Relaxed surfaces of YSb3Ba2Mg (P63/mmc)

Miller indices refer to the conventional cell with roughly a = 4.7 Å, c = 24.5 Å. A slab's termination, or an adsorbate's site, needn't be the most stable one. Unless it was free, the lattice is the bulk crystal's, which may come from another functional.

A (0001) slab (4 Ba, 2 Mg, 6 Sb and 2 Y atoms), relaxed in r2SCAN with the first 8 atoms held:
14
Lattice="4.8082 0 0 -2.4041 4.1641 0 0 0 38.1686" pbc="T T F"
Sb 2.404 1.388 13.06
Ba 0 2.776 14.955
Sb 0 0 17.708
Mg 2.404 1.388 17.708
Ba 0 2.776 20.461
Sb 2.404 1.388 22.355
Y 0 0 23.988
Sb 0 2.776 25.621
Ba 2.404 1.388 7.955
Sb 0 2.776 9.772
Y 0 0 11.471
Ba 2.404 1.388 27.773
Sb 0 0 30.091
Mg 0 2.776 30.615

A (10-15) slab (32 Ba, 16 Mg, 48 Sb and 16 Y atoms), relaxed in r2SCAN with the first 50 atoms held:
112
Lattice="9.6165 0 0 2.4041 32.6279 0 0 0 28.6243" pbc="T T F"
Sb 4.808 26.942 12.202
Sb 9.616 26.942 12.202
Ba 4.808 0.944 12.288
Ba 9.616 0.944 12.288
Mg 2.404 20.707 12.442
Mg 7.212 20.707 12.442
Ba 2.404 7.841 12.596
Ba 7.212 7.841 12.596
Sb 4.808 10.185 12.736
Sb 9.616 10.185 12.736
Y 2.404 12.328 12.709
Y 7.212 12.328 12.709
Sb 4.808 14.471 12.682
Sb 9.616 14.471 12.682
Ba 2.404 16.816 12.823
Ba 7.212 16.816 12.823
Mg 2.404 3.95 12.976
Mg 7.212 3.95 12.976
Ba 4.808 23.712 13.13
Ba 9.616 23.712 13.13
Sb 2.404 30.342 13.217
Sb 7.212 30.342 13.217
Sb 4.808 19.821 13.511
Sb 9.616 19.821 13.511
Y 2.404 27.314 14.312
Y 7.212 27.314 14.312
Sb 2.404 2.178 15.114
Sb 7.212 2.178 15.114
Sb 2.404 24.285 15.408
Sb 7.212 24.285 15.408
Ba 4.808 30.915 15.494
Ba 9.616 30.915 15.494
Mg 4.808 18.05 15.648
Mg 9.616 18.05 15.648
Ba 4.808 5.184 15.802
Ba 9.616 5.184 15.802
Sb 2.404 7.528 15.942
Sb 7.212 7.528 15.942
Y 4.808 9.671 15.915
Y 9.616 9.671 15.915
Sb 2.404 11.814 15.888
Sb 7.212 11.814 15.888
Ba 4.808 14.158 16.029
Ba 9.616 14.158 16.029
Mg 4.808 1.293 16.182
Mg 9.616 1.293 16.182
Ba 2.404 21.055 16.336
Ba 7.212 21.055 16.336
Sb 4.808 27.685 16.423
Sb 9.616 27.685 16.423
Y 2.404 32.32 8.519
Sb 2.402 7.608 8.806
Sb 7.215 7.608 8.806
Sb 2.404 29.433 8.822
Ba 4.808 10.551 9.235
Ba 9.617 10.555 9.233
Ba 2.392 4.058 9.283
Ba 7.224 4.058 9.283
Mg 4.873 23.679 9.434
Mg 9.547 23.683 9.447
Sb 2.405 12.978 9.539
Sb 7.212 12.978 9.54
Sb 2.404 17.145 9.468
Sb 7.212 17.14 9.464
Ba 4.81 19.484 9.577
Ba 9.614 19.484 9.576
Y 4.808 14.966 9.709
Y 9.617 14.966 9.709
Ba 2.406 26.252 9.85
Ba 7.212 26.717 9.834
Sb 2.349 0.713 9.881
Sb 7.267 0.713 9.881
Mg 4.808 6.963 9.907
Mg 9.616 6.975 9.924
Sb 7.21 22.396 10.287
Sb 2.405 22.481 10.316
Sb 7.212 30.3 10.329
Y 4.424 29.889 11.09
Y 10.001 29.888 11.09
Sb 4.808 4.783 11.808
Sb 9.616 4.832 11.849
Sb 2.404 17.216 16.817
Sb 7.212 17.168 16.776
Y 5.192 24.739 17.534
Y 9.232 24.739 17.535
Sb 2.404 24.327 18.296
Sb 7.212 32.146 18.308
Sb 2.407 32.231 18.337
Mg 2.404 15.036 18.718
Mg 7.212 15.024 18.7
Sb 4.863 21.286 18.743
Sb 9.561 21.286 18.744
Ba 2.404 27.91 18.791
Ba 7.21 28.376 18.774
Y 2.405 7.034 18.915
Y 7.212 7.034 18.915
Ba 2.402 2.515 19.048
Ba 7.215 2.516 19.048
Sb 4.808 9.022 19.085
Sb 9.617 9.022 19.085
Sb 4.808 4.854 19.157
Sb 9.617 4.859 19.161
Mg 4.743 30.948 19.19
Mg 9.686 30.944 19.178
Ba 4.82 17.941 19.342
Ba 9.605 17.941 19.342
Ba 2.404 11.448 19.39
Ba 7.212 11.445 19.391
Sb 4.811 14.392 19.819
Sb 9.614 14.391 19.818
Sb 7.212 25.195 19.803
Y 7.212 22.307 20.105

A (10-12) slab (12 Ba, 6 Mg, 18 Sb and 6 Y atoms), relaxed in r2SCAN with the first 24 atoms held:
42
Lattice="4.8082 0 0 0 26.4661 0 0 0 31.195" pbc="T T F"
Mg 2.404 15.7 12.304
Sb 2.404 7.315 12.449
Ba 0 5.08 13.17
Sb 0 23.648 13.476
Sb 2.404 2.03 13.621
Sb 0 15.264 13.621
Sb 2.404 20.112 13.766
Ba 2.404 12.214 14.072
Sb 0 9.978 14.794
Mg 0 1.594 14.939
Ba 2.404 25.01 15.39
Y 2.404 7.992 15.597
Y 0 21.225 15.597
Ba 2.404 17.44 15.805
Mg 0 14.39 16.256
Sb 0 6.005 16.401
Ba 2.404 3.77 17.123
Sb 2.404 22.338 17.429
Sb 0 0.72 17.574
Sb 2.404 13.953 17.574
Sb 0 18.801 17.719
Ba 0 10.903 18.025
Sb 2.404 8.668 18.746
Mg 2.404 0.283 18.891
Ba 2.404 20.248 8.126
Mg 0 17.416 8.448
Sb 2.404 16.537 9.595
Sb 0 21.547 9.965
Ba 0 13.461 10.126
Sb 2.404 11.187 10.816
Y 0 9.28 11.866
Ba 0 18.672 11.894
Y 2.404 22.456 11.927
Y 0 6.703 19.329
Y 2.404 19.993 19.268
Ba 0 23.778 19.301
Sb 2.404 4.797 20.379
Ba 0 2.523 21.069
Sb 0 20.903 21.23
Sb 2.404 25.912 21.6
Mg 0 25.034 22.747
Ba 2.404 22.202 23.069

A (10-13) slab (12 Ba, 6 Mg, 18 Sb and 6 Y atoms), relaxed in r2SCAN with the first 19 atoms held:
42
Lattice="4.8082 0 0 2.4041 28.0562 0 0 0 29.2831" pbc="T T F"
Sb 4.808 3.605 12.25
Ba 2.404 1.29 12.649
Sb 2.404 26.263 12.666
Mg 4.808 11.926 13.288
Ba 2.404 15.009 13.271
Y 4.808 18.786 13.598
Ba 2.404 22.562 13.926
Mg 4.808 25.645 13.909
Ba 4.808 8.225 14.548
Sb 2.404 11.308 14.531
Sb 2.404 5.911 14.947
Sb 4.808 16.088 15.357
Y 4.808 3.831 15.463
Sb 2.404 19.63 15.568
Sb 2.404 1.751 15.978
Sb 4.808 24.409 16.395
Ba 2.404 27.492 16.378
Mg 2.404 10.072 17.016
Ba 4.808 13.155 16.999
Sb 4.808 20.828 8.76
Ba 4.808 17.064 9.405
Mg 2.404 14.176 9.684
Y 2.404 20.435 10.372
Ba 2.404 10.04 10.74
Sb 4.808 13.117 10.748
Sb 4.808 7.703 11.19
Sb 2.404 17.814 11.705
Sb 4.808 21.598 11.697
Y 2.404 5.638 11.958
Y 2.404 17.14 17.124
Ba 4.808 20.879 17.762
Mg 2.404 24.025 17.798
Sb 4.808 9.529 18.165
Ba 2.404 6.503 18.399
Sb 4.808 4.018 18.693
Y 2.404 2.017 18.96
Sb 4.808 17.495 19.126
Sb 2.404 27.97 19.74
Sb 2.404 22.57 20.224
Ba 4.808 25.675 20.242
Ba 2.404 18.734 21.163
Mg 4.808 21.573 21.422
